Relaxed structures from a DFT study of a Si vacancy near the interface of Si3N4 on Si(001)

They can include metastable forms and reference structures, such as a clean host or a free molecule. Learned potentials proposed many of the starting structures, and made any amorphous part.

A periodic cell (H18N72Si162, charge -3, net moment 1 μB), relaxed in r2SCAN:
252
Lattice="11.5491 0 0 0 11.5491 0 0.5542 0.4135 28.1478" pbc="T T T"
N 1.473 2.422 0.003
H 7.368 2.55 0.052
N 7.017 3.511 0.057
Si 6.572 8.943 0.076
N 6.586 10.63 0.12
N 11.505 4.872 0.247
N 4.183 0.15 0.565
N 4.187 4.044 0.582
Si 9.758 0.438 0.794
H 0.502 5.52 0.81
Si 9.95 4.562 1.023
Si 9.723 8.432 0.982
Si 5.724 3.829 1.183
Si 2.547 11.498 1.193
Si 2.833 7.776 1.394
Si 5.673 11.427 1.415
Si 5.226 7.838 1.576
Si 1.959 2.117 1.801
Si 9.854 2.392 2.209
Si 2.221 5.726 2.417
Si 9.828 6.416 2.407
Si 5.968 1.957 2.543
Si 5.948 5.828 2.537
Si 9.649 10.205 2.466
Si 2.194 9.699 2.608
Si 5.744 9.699 2.931
Si 0.242 2.3 3.528
Si 3.873 2.144 3.618
Si 7.973 2.199 3.722
Si 0.28 6.22 3.72
Si 7.914 6.13 3.79
Si 0.118 9.956 3.76
Si 4.013 5.927 3.913
Si 7.844 9.903 3.952
Si 3.866 9.838 4.222
Si 0.204 0.383 5.05
Si 0.204 4.193 5.001
Si 7.93 4.135 5.097
Si 7.887 0.338 5.207
Si 3.922 0.37 5.247
Si 4.021 3.976 5.163
Si 0.151 8.036 5.18
Si 3.985 7.815 5.346
Si 7.878 7.959 5.261
Si 9.845 0.288 6.519
Si 2.068 4.094 6.483
Si 5.981 4.08 6.482
Si 9.859 4.117 6.454
Si 2.017 0.304 6.587
Si 5.925 0.32 6.55
Si 2.032 7.933 6.611
Si 5.948 7.936 6.613
Si 9.814 7.961 6.584
Si 2.04 2.227 7.927
Si 5.967 2.22 7.928
Si 9.825 2.226 7.876
Si 2.055 5.985 7.914
Si 5.95 5.981 7.909
Si 9.821 6.004 7.899
Si 2.069 9.878 7.923
Si 5.94 9.897 7.907
Si 9.812 9.893 7.921
Si 4.003 2.213 9.256
Si 7.908 2.211 9.267
Si 11.698 2.21 9.315
Si 4.003 6.006 9.257
Si 7.879 5.993 9.265
Si 11.716 5.986 9.307
Si 11.72 9.836 9.316
Si 4.009 9.855 9.273
Si 7.863 9.86 9.282
Si 11.721 0.244 10.618
Si 4.015 0.253 10.581
Si 7.889 0.262 10.59
Si 3.998 4.118 10.659
Si 7.877 4.117 10.686
Si 11.72 4.113 10.72
Si 4.006 7.907 10.66
Si 7.856 7.896 10.668
Si 11.725 7.888 10.7
Si 5.948 0.275 11.913
Si 9.797 0.177 11.955
Si 2.108 0.255 11.955
Si 5.917 4.122 12.023
Si 2.111 4.121 12.079
Si 9.796 4.111 12.065
Si 9.782 7.834 12.052
Si 2.107 7.879 12.086
Si 5.915 7.875 12.06
Si 9.805 2.105 13.266
Si 5.881 2.17 13.315
Si 9.793 9.793 13.329
Si 2.079 9.89 13.318
Si 5.977 9.905 13.257
Si 2.147 2.149 13.355
Si 5.881 5.952 13.535
Si 2.135 5.979 13.575
Si 9.8 5.965 13.556
Si 7.854 2.052 14.539
Si 11.727 2.051 14.6
Si 4.052 10.037 14.573
Si 7.861 9.761 14.664
Si 11.71 9.799 14.702
Si 4.024 2.216 14.802
Si 7.812 5.869 14.904
Si 11.756 5.947 14.971
Si 4.019 5.949 15.103
Si 7.851 11.736 15.922
Si 4.126 8.228 15.975
Si 11.647 11.738 16.02
Si 4.011 0.295 16.129
Si 7.866 3.772 16.094
Si 11.725 3.814 16.108
Si 7.769 7.885 16.139
Si 11.848 7.992 16.236
Si 4.005 3.82 16.583
H 9.608 9.796 17.168
Si 9.685 0.685 17.288
Si 9.803 3.159 17.288
Si 9.745 8.303 17.299
Si 2.366 8.672 17.405
Si 6.029 11.704 17.389
Si 1.996 11.779 17.408
Si 5.906 8.527 17.475
Si 6.169 3.222 17.655
Si 1.815 3.303 17.74
N 6.071 10.135 18.189
N 2.122 10.237 18.278
N 6.285 1.544 18.468
N 1.634 1.628 18.499
N 2.781 7.425 18.569
H 6.394 6.684 18.845
N 5.656 7.379 18.767
N 9.817 3.973 18.898
H 11.597 7.171 18.909
H 6.809 10.1 18.904
N 6.654 4.32 18.977
N 1.343 4.499 18.968
Si 4.186 6.816 19.441
N 11.145 9.868 19.445
Si 9.94 11.135 19.399
N 4.027 5.081 19.467
Si 1.365 7.316 19.557
Si 9.837 8.688 19.61
Si 8.233 4.036 19.692
Si 11.342 4.214 19.791
Si 1.256 10.127 19.808
Si 0.798 1.346 20.069
N 8.764 10.049 20.122
N 10.684 0.844 20.234
Si 6.42 1.663 20.227
Si 5.378 4.284 20.226
Si 2.478 4.866 20.291
H 10.063 1.622 20.432
N 7.836 2.585 20.629
N 1.639 8.711 20.578
N 5.114 2.683 20.724
N 0.525 2.897 20.695
N 1.745 6.308 20.831
N 1.602 11.51 20.823
H 4.019 10.241 20.866
N 9.315 7.725 20.976
H 6.156 8.653 21.004
N 8.401 5.011 21.106
N 4.157 7.137 21.221
N 10.963 5.034 21.298
N 5.995 0.527 21.504
Si 2.579 7.689 21.559
Si 8.37 9.18 21.599
N 5.772 5.074 21.715
H 6.508 5.767 21.675
Si 9.603 6.118 21.695
N 6.641 9.188 21.724
N 3.081 4.343 21.844
N 4.001 10.355 21.882
Si 8.321 3.547 22.015
Si 11.271 3.457 22.088
Si 4.896 1.76 22.177
Si 2.665 11.43 22.246
Si 4.269 5.663 22.279
Si 5.716 10.534 22.295
N 3.179 1.535 22.378
N 9.806 2.731 22.389
H 11.635 8.687 22.537
H 11.019 11.56 22.781
Si 2.514 3.067 22.875
N 11.327 7.89 23.083
N 2.41 7.987 23.152
N 8.988 9.491 23.222
N 0.833 3.017 23.271
N 9.272 6.388 23.411
N 8.021 3.765 23.723
N 5.459 1.989 23.823
Si 9.825 8.032 23.843
N 2.097 10.761 23.798
N 10.896 11.483 23.79
N 8.246 0.906 23.856
Si 9.136 2.376 23.922
N 4.189 5.874 23.983
Si 1.114 7.347 23.997
N 6.075 10.776 23.997
Si 9.239 11.032 24.175
N 1.342 5.713 24.262
H 4.437 7.843 24.296
Si 2.677 9.182 24.334
Si 6.609 0.839 24.446
N 3.1 3.454 24.409
Si 8.403 5.292 24.496
N 4.322 8.781 24.673
H 0.609 5.26 24.807
Si 0.791 11.462 24.767
Si 12.028 2.685 24.91
Si 2.825 5.099 24.882
N 7.037 6.235 24.899
N 10.31 2.499 25.084
Si 4.494 2.744 25.11
Si 5.486 5.568 25.076
Si 5.586 9.712 25.288
N 1.418 8.387 25.356
N 1.324 1.38 25.521
N 10.091 8.331 25.561
N 5.275 4.068 25.834
N 8.805 10.772 25.832
N 9.205 4.898 25.989
N 12.026 3.924 26.094
N 11.83 10.648 26.126
N 6.606 0.968 26.18
N 3.94 1.647 26.31
Si 10.337 3.682 26.297
N 6.987 8.791 26.266
Si 11.654 8.971 26.278
Si 8.809 9.165 26.358
Si 6.75 7.03 26.453
N 4.783 10.527 26.513
N 2.856 5.109 26.622
N 5.172 6.478 26.565
Si 5.074 0.577 27.008
Si 2.328 1.535 26.952
H 4.074 9.997 27.002
Si 8.034 11.894 27.02
Si 4.502 4.987 27.212
Si 1.527 4.328 27.407
H 10.127 3.228 27.663
Si 8.673 5.094 27.673
N 7.81 6.554 27.667
N 9.115 1.258 27.841
Si 12.028 10.984 27.814
N 2.124 11.623 27.893
N 11.603 9.191 28.03
H 8.34 7.295 28.111
H 3.028 8.377 28.102
N 8.847 8.976 28.068

A periodic cell (H18N72Si162, charge -1, net moment 1 μB), relaxed in r2SCAN:
252
Lattice="11.5491 0 0 0 11.5491 0 0.5542 0.4135 28.1478" pbc="T T T"
N 1.485 2.389 0.032
N 6.768 3.647 0.014
Si 6.62 8.98 0.069
N 6.592 10.665 0.117
N 11.459 4.793 0.321
N 4.167 0.146 0.567
Si 9.747 0.429 0.779
N 4.028 4.509 0.793
H 0.387 5.547 0.803
Si 9.746 8.423 0.968
Si 9.872 4.514 1.057
Si 2.542 11.394 1.169
Si 5.657 4.02 1.305
Si 2.976 7.745 1.257
Si 5.674 11.465 1.4
Si 5.324 7.9 1.585
Si 1.862 1.979 1.823
Si 2.797 5.486 1.968
Si 9.801 2.354 2.219
Si 9.889 6.4 2.4
Si 5.909 2.018 2.512
Si 9.658 10.189 2.454
Si 6.091 5.943 2.61
Si 2.197 9.574 2.572
Si 5.772 9.758 2.943
Si 0.181 2.244 3.546
Si 3.833 2.101 3.613
Si 0.429 6.109 3.56
Si 7.924 2.196 3.715
Si 0.125 9.881 3.734
Si 8.039 6.131 3.837
Si 4.125 5.874 3.88
Si 7.869 9.895 3.958
Si 3.86 9.801 4.189
Si 0.199 0.312 5.036
Si 0.225 4.17 4.957
Si 4.025 3.937 5.149
Si 7.946 4.116 5.105
Si 0.181 7.914 5.087
Si 3.892 0.322 5.237
Si 7.874 0.328 5.201
Si 3.967 7.778 5.303
Si 7.9 7.958 5.278
Si 9.886 4.09 6.438
Si 5.91 0.288 6.533
Si 9.842 0.262 6.506
Si 5.986 4.047 6.476
Si 2.068 4.072 6.461
Si 1.999 0.275 6.586
Si 2.02 7.895 6.575
Si 5.939 7.889 6.582
Si 9.86 7.918 6.552
Si 2.04 2.207 7.914
Si 5.964 2.186 7.919
Si 9.839 2.202 7.865
Si 2.055 5.96 7.896
Si 5.946 5.95 7.9
Si 9.827 5.975 7.886
Si 2.065 9.838 7.904
Si 5.924 9.855 7.882
Si 9.831 9.854 7.897
Si 4 2.191 9.246
Si 3.998 5.984 9.245
Si 7.881 5.966 9.248
Si 7.866 9.824 9.248
Si 7.911 2.182 9.251
Si 11.702 2.191 9.309
Si 11.719 5.962 9.296
Si 4.004 9.828 9.259
Si 11.726 9.81 9.311
Si 4.01 0.228 10.566
Si 7.887 0.229 10.568
Si 11.723 0.223 10.606
Si 3.992 4.099 10.647
Si 4.003 7.885 10.65
Si 7.875 4.092 10.67
Si 11.718 4.095 10.713
Si 7.856 7.87 10.651
Si 11.725 7.86 10.695
Si 2.105 0.237 11.946
Si 5.946 0.256 11.898
Si 9.794 11.706 11.942
Si 5.911 4.105 12.012
Si 9.779 7.82 12.049
Si 5.915 7.862 12.05
Si 2.11 4.103 12.076
Si 9.791 4.092 12.058
Si 2.111 7.862 12.087
Si 2.141 2.131 13.348
Si 9.799 2.086 13.258
Si 5.878 2.153 13.303
Si 9.785 9.781 13.328
Si 2.07 9.878 13.314
Si 5.969 9.894 13.254
Si 5.88 5.94 13.526
Si 9.788 5.947 13.555
Si 2.134 5.957 13.576
Si 7.847 2.043 14.531
Si 11.721 2.041 14.593
Si 4.042 10.028 14.567
Si 7.852 9.756 14.664
Si 11.7 9.79 14.698
Si 4.021 2.205 14.79
Si 7.803 5.862 14.903
Si 11.752 5.939 14.964
Si 4.022 5.942 15.094
Si 7.841 11.735 15.923
Si 4.114 8.227 15.977
Si 11.638 11.732 16.017
Si 4.005 0.286 16.127
Si 7.858 3.759 16.091
Si 11.71 3.806 16.104
Si 7.76 7.879 16.142
Si 11.835 7.986 16.235
Si 3.99 3.813 16.576
H 9.608 9.789 17.142
Si 9.679 0.679 17.289
Si 9.792 3.16 17.297
Si 9.736 8.299 17.305
Si 2.355 8.666 17.413
Si 6.02 11.708 17.396
Si 1.984 11.78 17.412
Si 5.895 8.527 17.48
Si 6.161 3.228 17.669
Si 1.8 3.308 17.748
N 6.069 10.136 18.185
N 2.108 10.236 18.273
N 1.619 1.634 18.495
N 6.263 1.553 18.475
N 2.768 7.421 18.573
N 5.638 7.378 18.765
N 9.808 3.976 18.902
H 6.388 6.699 18.867
H 11.584 7.174 18.915
H 6.803 10.1 18.903
N 6.644 4.329 18.983
N 1.334 4.503 18.975
N 11.135 9.875 19.45
Si 9.93 11.141 19.408
N 4.014 5.081 19.481
Si 4.173 6.816 19.45
Si 1.352 7.315 19.565
Si 9.825 8.694 19.617
Si 8.224 4.044 19.699
Si 11.332 4.221 19.801
Si 1.247 10.132 19.812
Si 0.788 1.355 20.075
N 8.751 10.057 20.123
N 10.673 0.856 20.236
Si 6.401 1.679 20.242
Si 5.37 4.298 20.24
Si 2.467 4.864 20.31
H 10.052 1.632 20.44
N 7.822 2.595 20.637
N 1.63 8.715 20.581
N 5.097 2.699 20.737
N 0.521 2.906 20.708
N 1.736 6.31 20.839
N 1.598 11.52 20.822
H 4.006 10.244 20.873
N 9.299 7.734 20.984
H 6.127 8.657 21.036
N 8.388 5.02 21.112
N 4.151 7.14 21.232
N 10.951 5.043 21.306
N 5.981 0.556 21.531
Si 2.572 7.693 21.561
Si 8.353 9.191 21.601
N 5.763 5.083 21.734
H 6.492 5.784 21.694
Si 9.588 6.125 21.704
N 6.625 9.209 21.733
N 3.068 4.352 21.874
N 3.99 10.368 21.887
Si 8.306 3.558 22.022
Si 11.262 3.468 22.1
Si 4.882 1.792 22.202
Si 4.258 5.668 22.302
Si 5.701 10.556 22.302
Si 2.656 11.443 22.251
N 3.169 1.548 22.41
N 9.794 2.748 22.399
H 11.622 8.672 22.508
H 11.008 11.588 22.77
Si 2.499 3.078 22.909
N 11.316 7.891 23.078
N 2.407 7.982 23.156
N 8.976 9.504 23.222
N 0.817 3.029 23.293
N 9.248 6.397 23.426
N 8.004 3.776 23.734
Si 9.815 8.043 23.837
N 2.082 10.764 23.797
N 10.881 11.508 23.779
N 8.227 0.927 23.853
N 5.446 2.048 23.857
Si 9.122 2.39 23.928
N 4.174 5.862 24.017
Si 1.102 7.355 23.995
N 6.056 10.812 24.002
Si 9.225 11.053 24.16
N 1.314 5.722 24.283
H 4.446 7.866 24.272
Si 2.673 9.187 24.328
Si 6.593 0.873 24.449
N 3.07 3.468 24.457
Si 8.383 5.296 24.511
N 4.323 8.795 24.662
H 0.57 5.276 24.817
Si 0.771 11.462 24.759
Si 12.005 2.684 24.927
Si 2.788 5.112 24.914
N 7.01 6.224 24.936
N 10.287 2.507 25.102
Si 5.456 5.581 25.125
Si 4.469 2.771 25.159
Si 5.584 9.732 25.278
N 1.42 8.39 25.355
N 1.305 1.376 25.531
N 10.09 8.336 25.554
N 8.799 10.798 25.819
N 5.188 4.111 25.967
N 9.159 4.881 26.026
N 12.005 3.91 26.126
N 11.8 10.647 26.115
N 6.597 0.997 26.188
N 3.929 1.641 26.327
Si 10.309 3.675 26.329
N 6.996 8.821 26.261
Si 11.653 8.968 26.268
Si 8.821 9.192 26.337
Si 6.743 7.072 26.461
N 4.787 10.527 26.517
N 5.148 6.547 26.587
N 2.786 5.159 26.677
Si 2.318 1.507 26.949
Si 5.071 0.572 27.007
H 4.079 9.989 27
Si 8.037 11.92 27.005
Si 4.415 5.13 27.259
Si 1.485 4.298 27.447
H 10.121 3.243 27.706
Si 8.588 5.11 27.687
N 7.803 6.611 27.681
N 9.116 1.284 27.828
Si 12.016 10.968 27.799
N 2.12 11.585 27.871
H 3.188 8.433 27.979
N 8.882 9.013 28.047
N 11.63 9.176 28.024
H 7.535 3.068 28.077
H 8.388 7.347 28.062

A periodic cell (H18N72Si162, charge +1, net moment 1 μB), relaxed in r2SCAN:
252
Lattice="11.5491 0 0 0 11.5491 0 0.5542 0.4135 28.1478" pbc="T T T"
N 7.012 3.55 0.024
Si 6.551 8.964 0.01
N 6.563 10.659 0.092
N 0.065 4.725 0.357
N 4.174 0.203 0.526
H 0.433 5.65 0.557
Si 9.765 0.43 0.783
Si 2.527 0.078 1.025
N 1.981 1.896 1.046
Si 5.621 3.905 0.998
Si 9.981 4.512 1.046
Si 9.714 8.458 0.958
Si 2.779 7.79 1.37
Si 5.66 11.453 1.385
Si 5.177 7.902 1.535
Si 9.878 2.38 2.229
Si 5.886 2.044 2.447
Si 5.845 5.859 2.449
Si 9.789 6.406 2.365
Si 2.097 2.967 2.521
Si 9.629 10.215 2.46
Si 2.182 5.7 2.614
Si 2.135 9.84 2.584
Si 5.715 9.741 2.918
Si 7.92 2.237 3.676
Si 7.853 6.098 3.724
Si 3.968 2.177 3.83
Si 0.132 2.379 3.767
Si 0.15 6.163 3.78
Si 0.078 10.007 3.767
Si 7.817 9.915 3.936
Si 4.046 5.92 3.993
Si 3.829 9.881 4.194
Si 0.169 0.387 5.136
Si 7.884 4.145 5.095
Si 7.836 0.359 5.179
Si 11.645 4.245 5.192
Si 7.835 7.945 5.208
Si 0.155 8.061 5.165
Si 3.903 0.344 5.343
Si 4.03 4.026 5.319
Si 3.95 7.868 5.347
Si 9.779 0.31 6.537
Si 9.778 7.951 6.545
Si 5.923 0.325 6.59
Si 2.031 4.121 6.572
Si 6 4.099 6.569
Si 9.743 4.15 6.555
Si 2.008 7.943 6.625
Si 5.933 7.947 6.601
Si 1.984 0.313 6.655
Si 9.774 2.228 7.924
Si 5.937 6.019 7.946
Si 9.771 6.049 7.948
Si 5.926 9.89 7.924
Si 9.777 9.885 7.907
Si 2.014 2.237 7.986
Si 5.954 2.219 7.978
Si 2.033 6.019 7.965
Si 2.048 9.875 7.959
Si 3.986 2.22 9.293
Si 7.879 2.208 9.325
Si 11.659 2.217 9.347
Si 3.988 6.025 9.287
Si 7.848 6.028 9.316
Si 11.683 6.001 9.334
Si 11.685 9.831 9.325
Si 3.998 9.853 9.292
Si 7.848 9.853 9.298
Si 4 0.249 10.597
Si 7.872 0.25 10.617
Si 11.693 0.239 10.626
Si 3.982 4.131 10.679
Si 7.856 4.132 10.711
Si 11.694 4.124 10.739
Si 3.994 7.917 10.689
Si 7.837 7.914 10.713
Si 11.701 7.893 10.727
Si 5.929 0.269 11.932
Si 2.086 0.249 11.957
Si 5.896 4.129 12.045
Si 9.782 11.719 11.976
Si 2.093 4.124 12.094
Si 9.777 4.117 12.089
Si 9.768 7.842 12.087
Si 2.095 7.883 12.108
Si 5.896 7.886 12.094
Si 9.795 2.103 13.275
Si 5.871 2.169 13.322
Si 2.059 9.895 13.33
Si 5.958 9.912 13.286
Si 2.131 2.143 13.354
Si 9.783 9.796 13.358
Si 2.126 5.973 13.592
Si 5.87 5.956 13.555
Si 9.784 5.965 13.582
Si 7.843 2.048 14.539
Si 11.719 2.043 14.602
Si 4.029 10.037 14.583
Si 7.849 9.76 14.681
Si 11.698 9.794 14.718
Si 4.012 2.211 14.796
Si 7.799 5.872 14.919
Si 11.75 5.946 14.979
Si 4.014 5.948 15.11
Si 7.848 11.737 15.926
Si 4.118 8.229 15.982
Si 11.642 11.734 16.028
Si 4.006 0.291 16.131
Si 7.868 3.766 16.09
Si 11.72 3.808 16.105
Si 7.762 7.884 16.152
Si 11.843 7.986 16.247
Si 3.996 3.816 16.577
H 9.614 9.79 17.151
Si 9.683 0.678 17.295
Si 9.802 3.156 17.287
Si 9.743 8.298 17.303
Si 2.365 8.66 17.418
Si 6.026 11.704 17.385
Si 1.995 11.772 17.413
Si 5.901 8.531 17.483
Si 6.174 3.227 17.655
Si 1.817 3.302 17.738
N 6.071 10.139 18.187
N 2.123 10.227 18.276
N 1.637 1.629 18.49
N 6.284 1.552 18.451
N 2.779 7.419 18.583
H 6.399 6.687 18.843
N 5.655 7.377 18.766
N 9.822 3.973 18.89
H 11.591 7.164 18.925
H 6.81 10.105 18.901
N 6.661 4.321 18.974
N 1.355 4.504 18.959
Si 4.191 6.808 19.444
N 11.149 9.863 19.445
Si 9.944 11.129 19.408
N 4.035 5.074 19.472
Si 1.362 7.305 19.57
Si 9.845 8.682 19.609
Si 8.24 4.034 19.684
Si 11.351 4.217 19.772
Si 1.259 10.116 19.809
Si 0.803 1.345 20.058
N 8.77 10.041 20.129
N 10.691 0.842 20.238
Si 6.429 1.66 20.209
Si 5.388 4.28 20.225
Si 2.488 4.857 20.294
H 10.068 1.624 20.415
N 7.843 2.579 20.623
N 1.636 8.703 20.6
N 5.117 2.675 20.707
N 0.539 2.9 20.682
N 1.754 6.294 20.841
N 1.61 11.508 20.81
H 4.021 10.191 20.853
N 9.33 7.716 20.98
H 6.155 8.62 21.006
N 8.404 5.003 21.103
N 4.173 7.126 21.232
N 10.97 5.037 21.28
N 6.001 0.514 21.481
Si 2.591 7.672 21.56
Si 8.369 9.158 21.587
N 5.79 5.059 21.723
H 6.525 5.754 21.67
Si 9.608 6.106 21.677
N 6.642 9.163 21.718
N 3.102 4.346 21.86
N 4.009 10.334 21.866
Si 8.325 3.541 22.006
Si 4.9 1.746 22.142
Si 11.28 3.47 22.062
Si 2.676 11.415 22.214
Si 4.293 5.657 22.285
Si 5.722 10.519 22.261
N 3.188 1.521 22.389
N 9.822 2.736 22.383
H 11.665 8.594 22.483
H 10.978 11.534 22.698
Si 2.533 3.065 22.87
N 11.353 7.859 23.108
N 2.442 7.928 23.167
N 8.978 9.456 23.225
N 0.849 3.061 23.253
N 9.283 6.367 23.403
N 8.036 3.748 23.731
N 10.875 11.453 23.71
N 8.26 0.888 23.823
N 5.494 1.99 23.783
Si 9.834 8.008 23.826
N 2.096 10.707 23.755
Si 9.149 2.357 23.899
N 4.243 5.84 24.02
Si 1.139 7.318 24.016
N 6.078 10.767 23.977
Si 9.232 11.005 24.134
H 4.463 7.829 24.284
Si 2.695 9.151 24.314
Si 6.628 0.828 24.399
N 3.126 3.432 24.424
N 1.401 5.703 24.364
Si 8.445 5.27 24.485
N 4.335 8.752 24.691
Si 0.759 11.385 24.661
Si 12.027 2.654 24.85
H 0.646 5.221 24.839
Si 2.891 5.068 24.917
N 7.082 6.208 24.935
N 10.323 2.461 25.077
Si 4.541 2.713 25.059
Si 5.541 5.53 25.092
Si 5.601 9.698 25.258
N 1.331 1.313 25.362
N 1.441 8.376 25.368
N 10.095 8.304 25.559
N 8.822 10.772 25.817
N 5.334 4.008 25.853
N 9.262 4.88 25.991
N 6.637 0.973 26.144
N 0.519 3.844 26.097
N 11.801 10.637 26.07
N 3.983 1.579 26.23
Si 11.651 8.955 26.242
Si 10.363 3.632 26.295
N 7.004 8.781 26.271
Si 8.831 9.167 26.341
Si 6.808 7.014 26.467
N 4.838 10.49 26.531
N 5.241 6.415 26.628
Si 2.358 1.369 26.7
N 2.956 5.011 26.718
H 4.061 9.997 26.95
Si 5.136 0.548 26.967
Si 8.058 11.901 26.989
Si 4.653 4.9 27.251
Si 1.554 4.275 27.376
H 10.172 3.205 27.673
Si 8.73 5.101 27.656
N 7.871 6.563 27.695
Si 12.004 10.969 27.75
N 2.132 11.582 27.788
N 9.111 1.269 27.852
N 2.034 2.663 27.965
N 11.596 9.193 28.003
H 7.859 2.982 28.139
H 8.403 7.318 28.115
H 2.914 8.276 28.089
N 8.836 9.009 28.063
